Relaxed structures from a DFT study of these cases, among others:
- the reaction AlH* + F* + H2(g) → AlH2* + HF(g) at a top Al atom (originally bonded to 5 F) on amorphous AlF3
- the reaction AlH2* + F* → Al vacancy + AlH2F(g) at a top Al atom (originally bonded to 5 F) on amorphous AlF3
- the reaction Al* + 3 F* → Al vacancy + AlF3(g) at a top Al atom (originally bonded to 5 F) on amorphous AlF3
- the reaction Al* + 3 F* + 2 H2(g) → Al vacancy + AlH2F(g) + 2 HF(g) at a top Al atom (originally bonded to 5 F) on amorphous AlF3
- gaseous AlH2F
- the reaction AlH* + F* + SiH4(g) → AlH2* + SiH3F(g) at a top Al atom (originally bonded to 5 F) on amorphous AlF3
- the reaction Al* + 3 F* + 2 SiH4(g) → Al vacancy + AlH2F(g) + 2 SiH3F(g) at a top Al atom (originally bonded to 5 F) on amorphous AlF3
- a top Al atom (originally bonded to 5 F) carrying 1 H (the surface has 1 F fewer) on amorphous AlF3

They can include metastable forms and reference structures, such as a clean host or a free molecule. Learned potentials proposed many of the starting structures, and made any amorphous part.

A slab (Al26F76H2), relaxed in r2SCAN+rVV10 with the first 46 atoms held:
104
Lattice="11.8 0 0 0 11.8 0 0 0 30" pbc="T T F"
F 4.232 4.825 6
F 7.532 1.779 6.13
F 10.342 5.325 6.443
F 2.016 9.974 6.829
F 7.903 9.888 6.899
Al 4.697 4.267 7.444
F 6.122 3.341 7.53
Al 11.364 5.458 7.707
F 3.71 11.646 7.723
Al 7.35 1.844 7.753
F 1.009 4.67 7.779
F 11.747 7.155 7.963
F 8.115 0.281 8.149
F 3.412 3.431 8.271
Al 2.283 10.611 8.316
F 5.844 1.202 8.478
F 8.47 3.032 8.482
Al 7.776 10.323 8.475
F 5.192 5.487 8.572
F 8.336 5.902 8.649
F 10.634 9.55 8.709
F 6.002 10.549 8.81
F 1.229 0.101 8.916
F 10.462 4.67 9.047
F 7.917 8.578 9.028
F 1.334 9.37 9.172
Al 4.735 11.797 9.189
F 10.519 0.716 9.45
Al 11.653 8.364 9.37
F 3.644 1.397 9.634
Al 8.75 4.389 9.651
F 3.485 10.546 9.693
F 10.215 7.314 9.765
F 1.349 2.265 10.023
F 6.98 4.283 10.031
F 1.316 7.132 9.981
Al 8.42 7.184 9.966
Al 3.026 3.008 10.056
Al 0.193 0.911 10.197
F 8.186 10.702 10.195
F 4.612 3.821 10.345
F 2.213 4.594 10.252
F 6.625 6.798 10.317
F 7.722 1.379 10.414
Al 5.566 5.362 10.387
F 4.015 6.357 10.532
F 5.322 0.177 10.88
F 8.836 5.69 10.894
F 9.301 3.35 11.002
Al 2.304 6.219 11.124
F 11.463 8.993 11.111
F 0.528 11.391 11.333
Al 8.426 0.208 11.388
F 8.619 8.22 11.438
F 11.202 1.857 11.516
F 3.242 2.469 11.796
F 0.758 5.862 11.923
F 9.895 11.091 11.88
F 5.312 9.753 12.056
F 5.831 5.046 12.16
F 2.489 7.557 12.31
F 3.095 5.126 12.431
Al 11.403 10.176 12.438
F 7.109 11.571 12.494
F 8.938 1.439 12.608
Al 10.055 2.81 12.569
F 11.146 4.176 12.554
F 5.289 7.339 12.649
Al 5.287 11.471 12.601
F 3.438 11.677 12.55
F 10.232 6.684 12.729
F 7.634 6.553 12.902
F 1.355 1.747 13.047
F 1.114 9.479 13.08
Al 8.883 7.847 13.173
Al 3.157 1.526 13.322
F 4.981 1.29 13.428
Al 11.601 5.693 13.404
F 10.161 9.135 13.365
F 7.427 8.924 13.538
Al 5.53 8.842 13.622
F 8.996 3.862 13.667
Al 6.09 6.052 13.656
F 11.608 11.412 13.797
F 10.925 2.115 14.009
F 0.52 7.186 14.023
Al 2.063 8.198 14.026
F 3.771 8.863 13.97
Al 2.988 4.912 14.124
F 1.236 4.709 14.206
F 5.519 10.582 14.195
F 3.228 3.146 14.253
F 4.726 5.141 14.413
Al 0.524 1.063 14.489
F 2.397 0.715 14.734
F 7.16 5.136 14.747
H 10.685 5.296 14.72
F 2.813 6.566 14.675
F 8.972 7.001 14.806
F 5.909 7.496 14.824
Al 8.975 5.141 14.997
F 1.755 8.877 15.513
F 0.288 1.241 16.101
H 9.05 4.63 16.466

A slab (Al26F76H2), relaxed in r2SCAN+rVV10 with the first 46 atoms held:
104
Lattice="11.8 0 0 0 11.8 0 0 0 30" pbc="T T F"
F 4.232 4.825 6
F 7.532 1.779 6.13
F 10.342 5.325 6.443
F 2.016 9.974 6.829
F 7.903 9.888 6.899
Al 4.697 4.267 7.444
F 6.122 3.341 7.53
Al 11.364 5.458 7.707
F 3.71 11.646 7.723
Al 7.35 1.844 7.753
F 1.009 4.67 7.779
F 11.747 7.155 7.963
F 8.115 0.281 8.149
F 3.412 3.431 8.271
Al 2.283 10.611 8.316
F 5.844 1.202 8.478
F 8.47 3.032 8.482
Al 7.776 10.323 8.475
F 5.192 5.487 8.572
F 8.336 5.902 8.649
F 10.634 9.55 8.709
F 6.002 10.549 8.81
F 1.229 0.101 8.916
F 10.462 4.67 9.047
F 7.917 8.578 9.028
F 1.334 9.37 9.172
Al 4.735 11.797 9.189
F 10.519 0.716 9.45
Al 11.653 8.364 9.37
F 3.644 1.397 9.634
Al 8.75 4.389 9.651
F 3.485 10.546 9.693
F 10.215 7.314 9.765
F 1.349 2.265 10.023
F 6.98 4.283 10.031
F 1.316 7.132 9.981
Al 8.42 7.184 9.966
Al 3.026 3.008 10.056
Al 0.193 0.911 10.197
F 8.186 10.702 10.195
F 4.612 3.821 10.345
F 2.213 4.594 10.252
F 6.625 6.798 10.317
F 7.722 1.379 10.414
Al 5.566 5.362 10.387
F 4.015 6.357 10.532
F 5.321 0.18 10.879
F 8.838 5.689 10.893
F 9.296 3.354 11.011
Al 2.309 6.22 11.117
F 11.464 8.989 11.111
F 0.519 11.391 11.334
Al 8.425 0.207 11.39
F 11.197 1.865 11.516
F 8.625 8.198 11.453
F 3.238 2.47 11.796
F 0.757 5.852 11.902
F 9.888 11.085 11.887
F 5.31 9.757 12.053
F 5.812 5.044 12.157
F 2.487 7.557 12.303
F 3.094 5.128 12.427
Al 11.395 10.169 12.442
F 7.105 11.572 12.494
F 3.436 11.678 12.547
F 8.934 1.437 12.611
Al 10.044 2.812 12.581
F 11.132 4.182 12.579
F 5.274 7.343 12.642
Al 5.284 11.473 12.599
F 10.233 6.651 12.762
F 7.613 6.538 12.899
F 1.35 1.742 13.046
F 1.117 9.484 13.075
Al 8.875 7.81 13.198
Al 3.153 1.524 13.321
F 4.976 1.291 13.427
Al 11.634 5.695 13.392
F 10.162 9.115 13.364
F 7.416 8.915 13.537
Al 6.065 6.055 13.646
Al 5.528 8.845 13.618
F 8.98 3.854 13.693
F 11.602 11.405 13.8
F 10.92 2.109 14.012
F 0.531 7.191 14.003
Al 2.067 8.205 14.02
F 3.768 8.87 13.965
Al 2.987 4.912 14.119
F 1.241 4.71 14.185
F 5.516 10.585 14.193
F 3.221 3.144 14.252
F 4.712 5.14 14.413
Al 0.52 1.056 14.489
F 2.394 0.71 14.732
F 7.105 5.117 14.735
F 2.81 6.567 14.669
F 10.691 5.302 14.833
H 8.914 6.959 14.755
F 5.89 7.494 14.819
Al 8.898 5.123 15.04
F 1.751 8.876 15.508
F 0.286 1.234 16.101
H 8.872 4.64 16.52

A slab (Al26F76H2), relaxed in r2SCAN+rVV10 with the first 46 atoms held:
104
Lattice="11.8 0 0 0 11.8 0 0 0 30" pbc="T T F"
F 4.232 4.825 6
F 7.532 1.779 6.13
F 10.342 5.325 6.443
F 2.016 9.974 6.829
F 7.903 9.888 6.899
Al 4.697 4.267 7.444
F 6.122 3.341 7.53
Al 11.364 5.458 7.707
F 3.71 11.646 7.723
Al 7.35 1.844 7.753
F 1.009 4.67 7.779
F 11.747 7.155 7.963
F 8.115 0.281 8.149
F 3.412 3.431 8.271
Al 2.283 10.611 8.316
F 5.844 1.202 8.478
F 8.47 3.032 8.482
Al 7.776 10.323 8.475
F 5.192 5.487 8.572
F 8.336 5.902 8.649
F 10.634 9.55 8.709
F 6.002 10.549 8.81
F 1.229 0.101 8.916
F 10.462 4.67 9.047
F 7.917 8.578 9.028
F 1.334 9.37 9.172
Al 4.735 11.797 9.189
F 10.519 0.716 9.45
Al 11.653 8.364 9.37
F 3.644 1.397 9.634
Al 8.75 4.389 9.651
F 3.485 10.546 9.693
F 10.215 7.314 9.765
F 1.349 2.265 10.023
F 6.98 4.283 10.031
F 1.316 7.132 9.981
Al 8.42 7.184 9.966
Al 3.026 3.008 10.056
Al 0.193 0.911 10.197
F 8.186 10.702 10.195
F 4.612 3.821 10.345
F 2.213 4.594 10.252
F 6.625 6.798 10.317
F 7.722 1.379 10.414
Al 5.566 5.362 10.387
F 4.015 6.357 10.532
F 5.321 0.175 10.88
F 8.84 5.691 10.892
F 9.291 3.353 11.011
Al 2.309 6.219 11.118
F 11.462 8.989 11.113
F 0.518 11.39 11.335
Al 8.424 0.207 11.39
F 8.632 8.208 11.447
F 11.193 1.864 11.519
F 3.239 2.467 11.796
F 0.757 5.852 11.904
F 9.886 11.084 11.892
F 5.312 9.748 12.055
F 5.817 5.037 12.152
F 2.488 7.556 12.307
F 3.101 5.128 12.425
Al 11.396 10.169 12.444
F 7.106 11.566 12.493
F 3.436 11.672 12.549
F 8.928 1.438 12.617
Al 10.039 2.816 12.589
F 11.125 4.186 12.574
F 5.275 7.335 12.644
Al 5.285 11.465 12.601
F 10.231 6.651 12.773
F 7.615 6.551 12.881
F 1.352 1.74 13.047
F 1.114 9.479 13.079
Al 8.875 7.82 13.189
Al 3.155 1.521 13.321
F 4.979 1.284 13.427
Al 11.637 5.689 13.396
F 10.159 9.112 13.371
F 7.425 8.915 13.541
Al 6.081 6.043 13.639
Al 5.533 8.835 13.62
H 9.036 3.863 13.696
F 11.604 11.404 13.801
F 10.922 2.11 14.016
F 0.534 7.184 14.011
Al 2.069 8.198 14.024
F 3.775 8.859 13.972
Al 2.998 4.908 14.117
F 1.252 4.702 14.174
F 5.519 10.576 14.194
F 3.231 3.141 14.25
F 4.723 5.137 14.412
Al 0.522 1.056 14.491
F 2.396 0.709 14.733
F 7.133 5.061 14.678
F 2.815 6.561 14.671
F 10.714 5.264 14.839
F 8.909 6.956 14.815
F 5.911 7.476 14.816
Al 8.922 5.081 15.046
F 1.756 8.873 15.511
F 0.289 1.229 16.104
H 8.867 4.579 16.518
